Relaxed structures from a DFT study of the etch step (*Si)2(*SiI)SiI → (*Si)2SiI2 + *Si (I moving from its neighbour; once the site has reacted with 1 I2) on bare Si(100), with buckled dimers (p(2×2))

They can include metastable forms and reference structures, such as a clean host or a free molecule. Learned potentials proposed many of the starting structures, and made any amorphous part.

A slab (H16I2Si56), relaxed in r2SCAN+rVV10 with the first 32 atoms held:
74
Lattice="10.8715 0 0 0 10.8715 0 0 0 25" pbc="T T F"
H 0.814 0.797 6.007
H 6.227 0.815 6
H 1.92 1.904 6.007
H 7.338 1.927 6
H 3.515 3.532 6.007
H 8.969 3.509 6
H 4.622 4.638 6.007
H 10.08 4.62 6
H 6.25 6.233 6.007
H 0.791 6.251 6
H 7.356 7.339 6.007
H 1.903 7.362 6
H 3.533 8.945 6
H 8.951 8.968 6.007
H 4.644 10.056 6
H 10.057 10.074 6.007
Si 0 0 6.928
Si 5.436 0 6.928
Si 2.718 2.718 6.928
Si 8.154 2.718 6.928
Si 0 5.436 6.928
Si 5.436 5.436 6.928
Si 2.718 8.154 6.928
Si 8.154 8.154 6.928
Si 4.077 1.359 8.287
Si 9.513 1.359 8.287
Si 1.359 4.077 8.287
Si 6.795 4.077 8.287
Si 4.077 6.795 8.287
Si 9.513 6.795 8.287
Si 1.359 9.513 8.287
Si 6.795 9.513 8.287
Si 8.135 0.017 9.65
Si 5.458 2.694 9.649
Si 10.845 2.745 9.635
Si 8.175 5.414 9.635
Si 2.702 5.454 9.649
Si 0.023 8.131 9.65
Si 5.417 8.173 9.641
Si 2.732 10.857 9.641
Si 1.347 1.367 10.91
Si 4.079 4.074 10.935
Si 6.8 6.787 10.911
Si 9.512 9.51 10.935
Si 6.79 1.35 11.092
Si 9.51 4.078 11.066
Si 1.369 6.8 11.09
Si 4.076 9.515 11.063
Si 2.714 2.717 12.25
Si 10.87 0.001 12.252
Si 5.44 5.433 12.254
Si 8.153 8.149 12.252
Si 8.157 2.72 12.471
Si 10.869 5.432 12.467
Si 2.736 8.171 12.483
Si 5.418 10.854 12.485
Si 3.962 1.37 13.741
Si 9.644 1.386 13.735
Si 1.33 3.946 13.734
Si 6.821 4.204 13.737
Si 4.196 6.79 13.743
Si 9.386 6.768 13.734
Si 6.805 9.396 13.743
Si 1.352 9.629 13.741
Si 4.9 3.282 14.64
Si 3.272 4.854 14.596
Si 10.299 8.701 14.617
Si 8.726 10.329 14.623
Si 2.102 0.618 14.975
Si 6.059 7.534 14.978
Si 0.407 2.312 15.131
Si 7.751 5.839 15.127
I 2.654 0.051 17.313
I 5.505 8.09 17.319

A slab (H16I2Si56), relaxed in r2SCAN+rVV10 with the first 32 atoms held:
74
Lattice="10.8715 0 0 0 10.8715 0 0 0 25" pbc="T T F"
H 0.814 0.798 6.007
H 6.227 0.815 6
H 1.92 1.904 6.007
H 7.338 1.927 6
H 3.515 3.532 6.007
H 8.969 3.509 6
H 4.622 4.638 6.007
H 10.08 4.62 6
H 6.25 6.233 6.007
H 0.791 6.251 6
H 7.356 7.339 6.007
H 1.903 7.362 6
H 3.533 8.945 6
H 8.951 8.968 6.007
H 4.644 10.056 6
H 10.057 10.074 6.007
Si 0 0 6.928
Si 5.436 0 6.928
Si 2.718 2.718 6.928
Si 8.154 2.718 6.928
Si 0 5.436 6.928
Si 5.436 5.436 6.928
Si 2.718 8.154 6.928
Si 8.154 8.154 6.928
Si 4.077 1.359 8.287
Si 9.513 1.359 8.287
Si 1.359 4.077 8.287
Si 6.795 4.077 8.287
Si 4.077 6.795 8.287
Si 9.513 6.795 8.287
Si 1.359 9.513 8.287
Si 6.795 9.513 8.287
Si 8.135 0.002 9.631
Si 5.46 2.703 9.644
Si 10.831 2.759 9.639
Si 8.173 5.417 9.641
Si 2.716 5.455 9.631
Si 0.015 8.13 9.644
Si 2.728 10.862 9.646
Si 5.409 8.181 9.669
Si 1.339 1.379 10.909
Si 4.094 4.1 10.936
Si 6.806 6.783 10.948
Si 9.489 9.495 10.937
Si 6.798 1.334 11.044
Si 1.384 6.792 11.044
Si 9.487 4.103 11.109
Si 4.057 9.533 11.101
Si 10.841 0.014 12.221
Si 2.704 2.748 12.222
Si 5.462 5.44 12.301
Si 8.15 8.126 12.303
Si 5.411 0.053 12.481
Si 8.103 2.7 12.457
Si 0.018 5.487 12.457
Si 2.666 8.179 12.481
Si 8.123 5.471 13.609
Si 9.629 1.377 13.73
Si 4.043 1.547 13.749
Si 1.342 3.961 13.731
Si 4.096 6.755 13.745
Si 1.173 9.549 13.748
Si 6.835 9.493 13.746
Si 6.515 3.922 13.81
Si 9.672 7.077 13.812
Si 1.999 0.721 14.438
Si 3.367 4.717 14.571
Si 8.872 10.223 14.572
Si 5.465 8.124 15.093
Si 0.419 2.299 15.167
Si 4.898 3.12 15.356
Si 10.472 8.696 15.357
I 4.024 9.565 16.541
I 6.776 6.813 16.724
